Relaxed structures from a DFT study of a free-standing (011) film of 8 cation layers cut from monoclinic (P21/c) ZrO2; with 1 × (O replaced by 2 F) on each face per 38 Å² cell

They can include metastable forms, forms that only their symmetry keeps from distorting, and reference structures, such as a clean host or a free molecule. Many lattices were held, and may come from another functional. Learned potentials proposed many of the starting structures, and made any amorphous part.

A film (4 F, 30 O and 16 Zr atoms), relaxed in r2SCAN+rVV10:
50
Lattice="5.1297 0 0 0.84 7.3948 0 0 0 30.6" pbc="T T F"
F 2.557 4.451 6.986
F 3.42 0.081 8.507
O 0.77 2.859 8.821
Zr 2.207 4.427 8.863
O 1.597 6.526 8.967
Zr 1.731 1.047 9.218
O 3.113 2.601 9.525
O 3.961 5.011 9.756
Zr 5.17 6.554 10.336
Zr 4.721 3.162 10.621
O 0.214 1.108 10.674
O 1.128 4.673 10.789
O 2.617 0.275 10.932
O 3.506 3.693 12.228
O 5.785 6.591 12.403
Zr 1.381 0.698 12.542
O 0.731 2.742 12.583
Zr 1.803 4.693 12.824
O 3.003 6.269 13.349
O 3.09 1.261 13.546
Zr 4.283 2.832 14.055
O 5.365 4.785 14.319
Zr 4.703 6.826 14.382
O 0.301 0.917 14.484
O 2.582 3.844 14.647
O 3.497 7.336 15.953
O 4.937 2.867 16.116
Zr 1.375 4.354 16.218
O 5.843 6.395 16.281
Zr 0.955 0.953 16.545
O 2.149 2.524 17.054
O 3.076 4.91 17.25
Zr 4.275 6.487 17.775
O 4.507 1.042 18.017
Zr 3.858 3.086 18.058
O 5.423 4.588 18.197
O 1.733 0.091 18.372
O 2.622 3.51 19.668
O 4.951 6.506 19.811
O 5.024 2.676 19.926
Zr 0.517 0.622 19.979
Zr 0.908 4.625 20.264
O 2.117 6.168 20.845
O 2.126 1.183 21.074
Zr 3.508 2.737 21.381
O 4.481 4.653 21.633
Zr 3.872 6.752 21.737
O 4.469 0.925 21.779
F 1.818 3.702 22.093
F 3.521 6.732 23.614
